Relaxed structures from a DFT study of these cases:
- Sn on Ga's site near the interface of amorphous Al2O3 on amorphous InGa3Zn2O8
- Sn on Ga's site with added H near the interface of amorphous Al2O3 on amorphous InGa3Zn2O8

They can include metastable forms and reference structures, such as a clean host or a free molecule. Learned potentials proposed many of the starting structures, and made any amorphous part.

A periodic cell (Al52Ga29HIn10O158SnZn20, charge +2), relaxed in r2SCAN:
271
Lattice="11 0 0 0 11 0 0 0 25.3497" pbc="T T T"
Ga 8.349 3.887 0.227
O 7.851 9.382 0.223
O 0.266 9.9 0.273
In 2.507 3.909 0.429
Zn 7.532 0.33 0.71
Zn 3.591 0.69 0.678
O 5.6 7.196 0.735
Ga 9.571 9.096 0.916
Ga 5.537 5.24 0.962
Ga 3.42 7.338 1.01
O 5.788 3.204 1.213
O 8.927 5.446 1.171
O 3.677 5.467 1.179
In 10.959 6.186 1.24
O 1.497 7.721 1.203
O 8.969 2.813 1.621
O 0.357 0.989 1.749
O 2.983 2.303 1.677
Zn 10.917 2.871 1.683
O 3.278 10.109 1.717
Zn 1.43 9.705 1.883
O 8.962 10.556 2.135
O 6.258 0.373 2.197
O 0.762 4.468 2.332
O 9.842 7.798 2.315
Ga 6.028 2.116 2.628
Zn 8.28 6.429 2.75
O 6 5.519 2.809
O 3.912 7.827 2.787
Ga 10.276 0.387 3.127
O 7.238 8.008 3.133
Zn 8.669 3.726 3.243
Ga 5.601 7.294 3.334
Ga 3.835 9.884 3.433
Ga 2.808 2.03 3.454
In 7.265 10.023 3.467
O 0.356 9.838 3.581
O 4.632 2.575 3.871
Zn 4.734 4.602 3.88
O 0.919 6.723 3.894
Ga 10.688 8.085 3.939
O 7.258 2.503 3.963
O 2.858 0.365 4.128
Ga 1.236 4.824 4.079
O 10.015 1.847 4.276
O 8.738 5.272 4.301
Zn 2.763 7.151 4.309
O 5.388 9.8 4.406
O 1.737 2.958 4.59
O 3.088 5.224 4.7
O 8.609 10.707 4.939
O 2.901 8.93 5.028
Zn 1.565 10.381 5.089
Ga 8.321 1.56 5.191
O 5.132 7.249 5.174
Ga 5.5 2.509 5.551
O 5.901 4.319 5.63
O 10.027 8.028 5.628
Zn 10.755 2.882 5.822
O 0.51 4.705 5.84
Ga 4.556 8.877 5.946
O 6.67 1.226 6.152
In 7.832 5.008 6.183
Zn 4.803 5.874 6.408
O 8.787 2.903 6.492
In 2.457 3.896 6.516
Zn 10.725 6.347 6.537
O 4.063 2.473 6.742
In 9.116 9.599 6.671
O 0.538 10.333 6.669
O 4.502 10.451 6.995
O 7.077 9.208 7.192
Ga 6.273 10.842 7.323
O 0.995 2.472 7.444
O 1.314 7.057 7.437
O 9.16 5.832 7.508
Zn 1.55 0.595 7.725
O 6.333 6.044 7.671
Ga 0.864 8.764 7.693
O 3.655 5.122 7.782
O 4.144 8.055 7.789
O 8.909 0.275 8.063
Ga 4.442 1.938 8.45
In 8.027 2.197 8.425
O 10.13 8.825 8.435
O 6.117 1.151 8.702
Zn 2.804 6.707 8.69
In 6.117 7.87 8.656
Ga 3.835 9.802 8.688
O 3.154 0.751 8.905
Ga 5.437 4.844 8.929
O 1.995 9.567 8.86
O 7.114 3.975 9.04
Ga 0.395 2.748 9.193
Zn 8.809 4.994 9.157
O 9.661 3.205 9.536
O 0.272 0.923 9.74
O 4.499 3.314 9.663
O 5.454 9.683 9.654
Ga 9.637 10.975 9.754
O 1.581 3.995 9.879
Ga 9.647 7.984 9.949
O 4.966 6.328 10.001
O 7.76 7.897 10.052
Zn 1.895 0.033 10.352
Zn 6.282 0.252 10.531
O 9.805 6.237 10.484
O 8.221 0.962 10.565
O 1.878 6.945 10.567
Ga 3.091 3.385 10.832
H 7.393 8.379 10.804
O 10.024 9.544 10.961
In 0.62 5.375 11.221
O 2.988 9.782 11.287
O 2.475 1.772 11.509
In 9.167 2.509 11.688
Zn 8.2 6.22 11.848
Ga 4.683 6.319 11.803
Ga 2.246 8.236 11.851
O 3.655 4.685 12.047
O 5.345 0.989 12.074
O 10.965 3.498 12.119
O 8.206 4.358 12.163
O 6.371 6.929 12.38
Zn 3.666 0.172 12.469
O 10.324 0.912 12.809
Ga 1.077 1.548 12.762
O 8.811 7.925 12.839
Ga 10.13 9.351 12.826
O 3.635 7.449 12.87
O 0.754 8.379 13.07
O 0.49 5.691 13.312
Ga 6.206 1.815 13.43
O 1.985 0.051 13.472
O 8.059 2.042 13.644
O 6.015 3.637 13.721
Zn 4.101 4.054 13.776
Sn 7.089 8.208 13.808
O 6.661 10.11 13.846
Al 7.836 4.043 13.859
Al 0.144 4.064 13.914
O 1.378 2.778 14.033
Al 0.649 7.089 14.335
O 9.695 10.013 14.486
Ga 9.453 0.928 14.622
O 9.506 3.983 14.638
O 7.507 5.666 14.739
Al 3.744 7.473 14.693
O 4.206 5.675 14.989
O 5.671 7.568 15.102
O 3.384 9.244 15.081
Al 2.049 10.467 15.108
O 5.544 1.355 15.152
O 2.119 6.805 15.213
Al 6.513 10.877 15.423
O 3.327 3.412 15.52
O 10.299 7.296 15.457
Al 5.87 5.727 15.633
Al 1.529 2.5 15.811
O 0.861 4.308 15.812
Al 2.554 5.132 15.845
Al 8.738 6.465 15.843
O 10.577 1.892 15.88
O 8.084 8.212 15.864
O 8.121 0.338 15.99
O 2.35 0.939 16.031
Al 9.983 9.034 16.015
O 0.729 9.653 16.009
Al 4.821 2.678 16.191
Al 9.822 3.514 16.413
O 5.863 4.108 16.494
O 5.739 9.783 16.518
Al 4.077 9.339 16.724
Al 6.436 8.148 16.832
O 8.133 2.831 16.992
O 9.018 5.125 16.955
O 4.246 7.66 17.149
O 6.78 6.344 17.155
Al 7.359 4.369 17.429
Al 8.045 1.184 17.549
O 2.675 5.316 17.589
O 2.958 10.193 17.642
O 4.392 1.941 17.685
Al 1.224 9.631 17.744
O 1.642 2.578 17.752
Al 2.772 1.02 17.921
O 10.222 9.123 18.009
O 10.404 3.45 18.195
Al 2.977 6.978 18.181
O 1.491 7.956 18.19
O 6.6 0.579 18.34
Al 1.326 4.333 18.367
O 9.462 0.818 18.517
Al 0.021 1.8 18.548
O 6.958 8.514 18.476
O 0.986 0.211 18.561
O 0.227 5.706 18.554
Al 10.872 7.405 18.931
Al 9.576 5.036 18.959
Al 7.358 6.814 18.978
O 9.11 6.86 19.025
O 7.605 4.787 19.12
Al 5.214 1.538 19.241
Al 9.549 10.235 19.342
Al 6.462 10.037 19.43
O 3.474 0.918 19.678
O 4.806 9.336 19.651
O 3.528 6.791 19.816
O 6.054 2.899 20.135
O 1.984 4.243 20.083
O 6.032 6.427 20.088
O 0.585 1.894 20.244
O 8.064 10.082 20.231
Al 1.095 0.141 20.471
O 5.799 0.448 20.638
Al 6.21 4.687 20.56
O 0.294 7.475 20.649
O 2.194 9.723 20.576
O 9.882 4.706 20.678
Al 4.992 7.824 20.656
O 10.556 10.291 20.75
Al 3.869 10.45 20.693
Al 3.026 5.49 20.866
Al 1.395 3.025 21.263
O 4.456 4.59 21.407
Al 6.662 1.801 21.503
Al 1.82 8.146 21.54
Al 0.134 5.825 21.558
O 6.363 8.589 21.574
O 3.683 8.215 21.896
Al 7.706 9.582 21.905
O 8.34 2.353 21.971
O 7.268 4.885 22.04
O 1.885 6.253 21.963
Al 8.952 4.216 22.15
O 1.101 0.396 22.264
O 2.77 2.444 22.266
O 0.499 3.986 22.401
O 4.001 10.929 22.493
Al 10.719 10.175 22.588
Al 4.211 3.383 22.683
O 9.192 9.061 22.722
O 9.853 6.036 22.768
O 7.193 0.116 22.85
O 5.705 2.454 22.854
O 0.902 8.822 23.033
Al 2.566 0.817 23.051
O 5.074 6.397 23.424
Al 8.54 1.381 23.471
Al 6.648 5.773 23.454
Al 4.279 7.915 23.502
Al 5.46 10.815 23.539
Al 9.316 7.475 23.555
O 10.036 0.486 23.869
O 9.318 3.762 23.945
O 7.647 7.119 24.049
Al 0.083 3.973 24.079
O 5.46 9.147 24.138
O 4.101 3.493 24.439
O 2.149 0.554 24.703
O 2.95 8.019 24.651
Al 5.758 2.608 24.779
O 6.685 4.584 24.83
Al 1.121 8.387 24.784
O 5.18 0.872 24.92
O 7.584 1.931 24.875
O 0.961 5.177 25.003
O 10.332 7.702 24.993
O 0.559 2.604 25.088
Al 6.643 8.202 25.074
Al 0.44 0.758 25.227

A periodic cell (Al52Ga29HIn10O158SnZn20, charge +2), relaxed in r2SCAN:
271
Lattice="11 0 0 0 11 0 0 0 25.3497" pbc="T T T"
Ga 8.352 3.844 0.221
O 7.841 9.351 0.234
O 0.318 9.89 0.269
In 2.548 3.885 0.425
Zn 7.38 0.284 0.528
Zn 3.644 0.62 0.673
O 5.633 7.164 0.712
Ga 9.604 9.085 0.88
Ga 5.562 5.216 0.993
O 8.964 5.426 1.033
Ga 3.476 7.329 1.029
O 5.842 3.178 1.215
O 3.707 5.449 1.159
In 10.988 6.177 1.173
O 1.538 7.696 1.185
O 9.066 2.733 1.521
Zn 10.998 2.857 1.64
O 3.052 2.254 1.657
O 3.345 10.005 1.684
O 0.441 0.978 1.756
Zn 1.479 9.647 1.887
O 6.301 0.342 2.149
O 9.045 10.498 2.107
O 0.799 4.477 2.266
O 9.862 7.753 2.266
Ga 6.023 2.068 2.634
Zn 8.305 6.323 2.646
O 3.975 7.749 2.847
O 5.99 5.457 2.862
Ga 10.344 0.33 3.101
Zn 8.798 3.424 3.236
O 7.29 7.872 3.21
In 7.35 9.925 3.309
Ga 2.806 1.954 3.427
Ga 3.876 9.774 3.42
Ga 5.638 7.206 3.49
O 0.415 9.787 3.578
O 4.629 2.509 3.887
Zn 4.719 4.53 3.931
O 0.963 6.742 3.911
Ga 10.683 8.054 3.908
O 7.251 2.408 3.99
Ga 1.206 4.835 4.022
O 2.901 0.278 4.085
O 8.836 5.092 4.095
O 9.922 1.755 4.237
O 5.497 9.724 4.3
Zn 2.803 7.116 4.445
O 1.674 2.894 4.498
O 3.047 5.165 4.633
O 8.566 10.565 4.92
O 3.09 8.888 5.093
Zn 1.671 10.247 5.115
Ga 8.21 1.365 5.234
O 5.199 7.142 5.366
Ga 5.45 2.37 5.594
O 9.941 7.952 5.559
Zn 10.779 2.754 5.703
O 5.894 4.213 5.701
O 0.397 4.65 5.738
In 7.903 4.762 5.895
Ga 4.902 8.937 5.902
O 6.557 1.035 6.185
In 2.367 3.865 6.422
O 8.743 2.758 6.455
Zn 10.631 6.288 6.504
In 8.853 9.367 6.618
O 0.528 10.346 6.603
O 3.964 2.429 6.71
Zn 4.865 5.715 6.654
O 6.812 8.988 7.071
O 4.495 10.223 7.167
O 0.981 2.403 7.328
O 8.937 5.784 7.282
O 1.125 7.14 7.414
Zn 1.616 0.543 7.648
O 3.337 5.149 7.668
Ga 0.664 8.84 7.722
Ga 6.288 10.76 7.69
O 8.444 0.11 8.059
O 6.11 5.822 8.127
Ga 4.347 1.997 8.438
In 8.012 2.254 8.409
O 9.914 8.91 8.432
Zn 2.617 6.7 8.543
O 6.057 1.396 8.724
O 4.115 7.896 8.739
O 3.139 0.733 8.919
In 6.187 7.82 8.857
O 1.866 9.572 8.873
Ga 3.796 9.722 8.932
Ga 0.336 2.698 9.049
Zn 8.74 5.293 9.108
O 9.681 3.336 9.321
O 0.127 0.871 9.525
Ga 5.663 4.685 9.503
O 5.756 9.924 9.495
O 7.313 3.886 9.624
O 4.363 3.336 9.724
Ga 9.504 10.917 9.652
O 1.492 3.885 9.868
O 10.246 6.3 10.042
O 7.827 7.249 9.976
Ga 9.521 7.967 10.033
Zn 1.743 0.025 10.272
O 8.25 1.125 10.503
Zn 6.348 0.443 10.576
Ga 2.907 3.206 10.849
O 2.207 6.791 10.794
O 5.365 5.881 10.88
O 9.914 9.573 10.91
O 3.11 9.815 11.113
In 0.546 5.284 11.198
In 8.852 2.962 11.371
O 2.302 1.595 11.468
Ga 3.754 6.12 11.65
Zn 7.245 6.351 11.66
Ga 2.292 8.399 11.908
O 5.356 1.07 12.104
O 10.718 3.48 12.126
O 3.17 4.443 12.199
O 8.13 4.752 12.218
O 6.309 7.978 12.339
Zn 3.701 0.208 12.409
H 5.348 7.921 12.507
Ga 1.014 1.364 12.83
Ga 10.147 9.59 12.846
O 10.372 0.556 12.873
O 3.676 7.524 12.911
O 8.906 8.127 12.923
O 0.769 8.463 12.992
O 0.525 5.679 13.249
Ga 6.308 1.716 13.531
O 2.098 10.955 13.47
O 8.158 2.159 13.598
O 6.05 3.586 13.643
Zn 4.222 4.067 13.762
Al 7.803 4.146 13.846
Al 0.077 4.07 13.874
O 1.254 2.715 13.975
Sn 7.317 8.633 13.956
O 6.692 10.492 14.053
Al 0.681 7.121 14.212
Ga 9.396 0.94 14.676
O 9.468 4.226 14.685
O 9.592 10.025 14.651
O 7.437 5.693 14.769
Al 3.805 7.536 14.798
O 4.258 5.733 14.935
O 2.134 6.838 15.126
O 5.801 7.696 15.119
O 3.49 9.311 15.11
Al 2.134 10.474 15.153
O 5.512 1.495 15.264
O 10.39 7.294 15.39
O 3.287 3.472 15.47
Al 8.882 6.371 15.634
Al 6.458 0.077 15.709
O 0.848 4.338 15.73
Al 5.868 5.86 15.678
Al 1.486 2.547 15.767
Al 2.53 5.173 15.77
O 10.518 1.993 15.852
O 8.211 8.171 15.934
O 2.32 0.999 16.008
O 0.785 9.645 16.001
O 8.106 0.503 16.096
Al 10.051 8.995 16.052
Al 4.764 2.808 16.241
Al 9.785 3.599 16.427
O 5.823 4.207 16.512
O 5.787 9.781 16.63
Al 4.123 9.332 16.797
Al 6.617 8.191 16.853
O 8.116 2.96 17.042
O 9.01 5.241 16.99
O 4.096 7.612 17.005
O 6.693 6.395 17.258
Al 7.324 4.505 17.435
O 2.623 5.324 17.525
Al 8.043 1.329 17.648
O 2.96 10.251 17.596
O 4.346 2.034 17.72
O 1.614 2.618 17.725
Al 1.24 9.665 17.742
Al 2.751 1.076 17.902
O 10.235 9.161 18.016
Al 2.911 6.967 18.138
O 10.421 3.523 18.187
O 1.479 8.003 18.234
O 6.575 0.648 18.331
Al 1.299 4.37 18.345
O 0.984 0.246 18.544
O 9.484 0.913 18.545
Al 0.036 1.86 18.543
O 7.012 8.545 18.534
O 0.233 5.771 18.561
Al 9.578 5.102 18.955
Al 7.363 6.841 19.039
Al 10.86 7.458 18.978
O 7.609 4.828 19.149
O 9.113 6.905 19.126
Al 5.202 1.571 19.242
Al 9.575 10.312 19.327
O 4.74 9.34 19.537
Al 6.453 9.998 19.535
O 3.424 0.952 19.672
O 3.541 6.782 19.749
O 2.005 4.265 20.049
O 0.601 1.922 20.235
O 6.088 2.876 20.169
O 6.039 6.439 20.15
O 8.1 10.244 20.227
Al 1.126 0.169 20.452
O 5.723 0.43 20.612
Al 6.23 4.672 20.566
Al 4.965 7.843 20.572
O 2.209 9.737 20.572
Al 3.882 10.48 20.649
O 9.923 4.724 20.66
O 0.296 7.489 20.695
O 10.59 10.303 20.734
Al 3.056 5.501 20.835
Al 1.449 3.037 21.23
O 6.381 8.758 21.334
O 4.469 4.585 21.391
Al 6.699 1.716 21.541
Al 1.837 8.165 21.53
Al 0.172 5.816 21.564
O 8.382 2.367 21.914
O 1.923 6.262 21.944
O 3.714 8.2 21.861
Al 7.743 9.664 21.877
O 7.3 4.877 22.041
Al 8.975 4.215 22.085
O 1.113 0.423 22.251
O 2.8 2.445 22.252
O 0.553 3.993 22.372
O 3.998 10.915 22.476
Al 10.743 10.199 22.572
Al 4.24 3.379 22.669
O 9.205 9.075 22.705
O 7.138 0.144 22.772
O 9.879 5.971 22.805
O 5.725 2.45 22.851
Al 2.584 0.818 23.035
O 0.936 8.848 23.028
Al 6.669 5.752 23.448
O 5.104 6.387 23.39
Al 8.778 1.696 23.523
Al 9.343 7.468 23.517
Al 4.287 7.887 23.472
Al 5.471 10.795 23.481
O 10.093 0.532 23.884
O 9.377 3.57 23.886
Al 0.146 3.949 24.045
O 7.668 7.121 23.992
O 5.502 9.113 24.058
O 4.128 3.462 24.432
O 2.99 8.007 24.646
O 2.209 0.524 24.693
O 7.597 1.962 24.836
Al 5.78 2.596 24.757
O 6.709 4.572 24.823
Al 1.17 8.393 24.769
O 5.258 0.817 24.918
O 1.001 5.163 24.96
O 10.363 7.713 24.952
Al 6.654 8.17 25.034
O 0.649 2.59 25.061
Al 0.507 0.736 25.23

A periodic cell (Al52Ga29HIn10O158SnZn20, charge +2), relaxed in r2SCAN:
271
Lattice="11 0 0 0 11 0 0 0 25.3497" pbc="T T T"
Ga 8.359 3.884 0.224
O 7.861 9.38 0.226
O 0.281 9.903 0.28
In 2.514 3.907 0.436
Zn 7.543 0.329 0.701
Zn 3.606 0.676 0.679
O 5.607 7.193 0.732
Ga 9.584 9.094 0.915
Ga 5.543 5.234 0.964
Ga 3.437 7.339 1.013
O 5.796 3.196 1.214
O 8.944 5.445 1.152
O 3.685 5.466 1.18
In 10.973 6.187 1.226
O 1.513 7.722 1.201
O 8.977 2.805 1.615
O 2.994 2.29 1.672
Zn 10.923 2.872 1.681
O 3.298 10.101 1.729
O 0.373 0.991 1.759
Zn 1.448 9.701 1.889
O 8.981 10.553 2.132
O 6.265 0.356 2.184
O 0.781 4.469 2.312
O 9.856 7.793 2.31
Ga 6.027 2.097 2.623
Zn 8.298 6.405 2.742
O 6.011 5.503 2.808
O 3.934 7.819 2.796
Ga 10.291 0.382 3.133
O 7.258 7.988 3.124
Zn 8.672 3.684 3.253
Ga 5.622 7.276 3.342
Ga 2.808 2.007 3.446
Ga 3.862 9.866 3.447
In 7.284 10.007 3.445
O 0.375 9.834 3.59
O 4.632 2.554 3.865
Zn 4.748 4.582 3.883
O 0.946 6.728 3.881
Ga 10.704 8.078 3.931
O 7.256 2.467 3.964
O 2.88 0.347 4.139
Ga 1.252 4.827 4.057
O 9.999 1.841 4.274
O 8.738 5.242 4.29
Zn 2.788 7.143 4.322
O 5.423 9.778 4.407
O 1.736 2.951 4.566
O 3.097 5.214 4.691
O 8.616 10.685 4.934
O 2.957 8.908 5.058
Zn 1.603 10.333 5.097
Ga 8.309 1.53 5.206
O 5.176 7.214 5.185
Ga 5.486 2.467 5.549
O 5.896 4.278 5.629
O 10.034 8.015 5.615
Zn 10.731 2.905 5.79
O 0.51 4.712 5.808
Ga 4.637 8.852 5.963
O 6.659 1.194 6.162
In 7.822 4.972 6.168
Zn 4.834 5.844 6.432
O 8.77 2.885 6.493
In 2.452 3.886 6.487
Zn 10.701 6.33 6.53
O 4.038 2.439 6.729
In 9.078 9.553 6.654
O 0.587 10.333 6.687
O 4.538 10.418 7.022
O 7.056 9.15 7.188
O 0.969 2.49 7.396
O 1.261 7.069 7.449
Ga 6.315 10.819 7.373
O 9.145 5.784 7.481
Zn 1.57 0.647 7.656
O 6.313 5.973 7.719
Ga 0.836 8.784 7.735
O 3.634 5.092 7.773
O 4.231 8.009 7.811
O 8.788 0.25 8.033
Ga 4.419 1.894 8.432
In 7.999 2.214 8.438
O 10.092 8.878 8.437
Zn 2.827 6.734 8.524
O 6.093 1.142 8.723
In 6.22 7.82 8.741
Ga 3.864 9.743 8.697
O 3.116 0.7 8.864
O 2.042 9.402 8.94
Ga 5.444 4.8 8.996
Ga 0.327 2.722 9.133
O 7.109 3.953 9.158
Zn 8.759 5.092 9.203
O 9.629 3.225 9.526
O 0.234 0.88 9.622
O 4.437 3.263 9.667
O 5.476 9.65 9.684
Ga 9.596 10.935 9.698
O 1.525 3.934 9.855
Ga 9.539 7.97 9.93
O 4.99 6.237 10.114
O 7.786 7.495 10.062
Zn 1.84 10.972 10.287
O 10.01 6.245 10.398
O 8.212 0.972 10.546
Zn 6.284 0.227 10.555
O 2.169 6.822 10.728
Ga 2.99 3.229 10.786
O 9.986 9.541 10.923
In 0.625 5.294 11.234
O 2.998 9.813 11.29
O 2.379 1.65 11.475
Ga 3.855 6.219 11.511
In 9.102 2.557 11.638
H 6.159 7.728 11.642
Zn 8.118 6.358 11.717
Ga 2.2 8.355 11.938
O 5.33 1.016 12.074
O 3.332 4.521 12.081
O 8.259 4.495 12.14
O 10.932 3.397 12.153
O 6.331 7.19 12.43
Zn 3.648 0.21 12.475
O 10.302 0.724 12.797
Ga 1.013 1.483 12.774
Ga 10.117 9.514 12.816
O 3.576 7.454 12.878
O 8.874 7.993 12.892
O 0.708 8.413 13.065
O 0.502 5.66 13.302
Ga 6.229 1.823 13.425
O 1.983 0.018 13.493
O 8.09 2.077 13.597
O 6.044 3.662 13.645
Zn 4.167 4.1 13.746
Al 7.849 4.125 13.812
Al 0.139 4.038 13.933
Sn 7.201 8.35 13.887
O 6.673 10.225 13.893
O 1.338 2.714 14.04
Al 0.637 7.086 14.303
O 9.491 4.018 14.65
O 9.667 10.015 14.564
Ga 9.422 0.919 14.655
O 7.506 5.716 14.716
Al 3.768 7.488 14.681
O 4.226 5.702 14.966
O 5.713 7.616 15.104
O 3.406 9.252 15.087
Al 2.068 10.471 15.135
O 5.531 1.421 15.152
O 2.12 6.817 15.183
O 3.322 3.441 15.492
O 10.323 7.292 15.466
Al 6.478 10.95 15.48
Al 5.884 5.779 15.621
Al 1.536 2.51 15.811
O 0.868 4.311 15.784
Al 2.552 5.15 15.82
Al 8.763 6.467 15.82
O 10.547 1.905 15.887
O 8.112 8.22 15.909
O 8.088 0.408 16.013
O 2.362 0.954 16.041
Al 10.023 9.024 16.044
O 0.755 9.653 16.03
Al 4.804 2.726 16.196
Al 9.791 3.522 16.421
O 5.864 4.144 16.463
O 5.742 9.804 16.545
Al 4.085 9.338 16.735
Al 6.445 8.162 16.848
O 8.116 2.865 17.031
O 9.011 5.147 16.959
O 4.253 7.659 17.149
O 6.771 6.356 17.17
Al 7.342 4.412 17.431
Al 8.04 1.22 17.584
O 2.671 5.325 17.569
O 2.97 10.207 17.644
O 4.395 1.977 17.691
O 1.642 2.593 17.748
Al 1.243 9.639 17.765
Al 2.779 1.037 17.923
O 10.238 9.129 18.025
O 10.406 3.464 18.192
Al 2.983 6.977 18.178
O 1.504 7.962 18.203
O 6.595 0.594 18.354
Al 1.329 4.346 18.363
O 9.467 0.831 18.527
Al 0.026 1.814 18.548
O 6.962 8.525 18.494
O 0.994 0.225 18.564
O 0.23 5.718 18.553
Al 10.878 7.415 18.941
Al 9.577 5.05 18.96
Al 7.365 6.827 18.992
O 9.116 6.872 19.041
O 7.603 4.808 19.127
Al 5.215 1.555 19.246
Al 9.557 10.247 19.348
Al 6.463 10.045 19.45
O 4.802 9.348 19.648
O 3.478 0.934 19.678
O 3.538 6.792 19.811
O 6.063 2.909 20.14
O 1.993 4.253 20.078
O 6.04 6.441 20.106
O 0.59 1.906 20.244
O 8.072 10.105 20.236
Al 1.099 0.154 20.475
O 5.796 0.459 20.648
Al 6.218 4.698 20.567
O 2.199 9.735 20.576
O 9.889 4.712 20.677
O 0.3 7.483 20.657
Al 4.994 7.837 20.654
Al 3.873 10.464 20.694
O 10.563 10.301 20.755
Al 3.034 5.497 20.867
Al 1.407 3.034 21.261
O 4.462 4.595 21.409
Al 6.67 1.809 21.506
Al 1.827 8.155 21.542
Al 0.142 5.829 21.562
O 6.364 8.622 21.56
O 3.688 8.218 21.896
Al 7.718 9.595 21.908
O 8.35 2.357 21.967
O 7.278 4.888 22.045
O 1.893 6.258 21.963
Al 8.962 4.219 22.148
O 1.107 0.408 22.267
O 2.779 2.45 22.266
O 0.508 3.991 22.398
O 4.005 10.932 22.494
Al 10.728 10.183 22.593
Al 4.219 3.39 22.687
O 9.201 9.065 22.722
O 9.86 6.036 22.771
O 7.203 0.125 22.853
O 5.713 2.462 22.857
O 0.915 8.833 23.036
Al 2.574 0.824 23.055
O 5.085 6.402 23.418
Al 8.554 1.394 23.472
Al 6.657 5.774 23.459
Al 4.289 7.918 23.501
Al 5.469 10.816 23.534
Al 9.325 7.478 23.554
O 10.044 0.488 23.874
O 9.329 3.752 23.94
O 7.656 7.123 24.048
Al 0.095 3.97 24.076
O 5.472 9.148 24.135
O 4.108 3.495 24.443
O 2.16 0.55 24.706
O 2.963 8.024 24.652
Al 5.764 2.607 24.78
O 6.693 4.585 24.833
Al 1.137 8.393 24.785
O 5.189 0.87 24.916
O 7.592 1.935 24.873
O 0.975 5.176 24.992
O 10.347 7.707 24.988
O 0.57 2.602 25.088
Al 6.651 8.203 25.075
Al 0.453 0.757 25.234
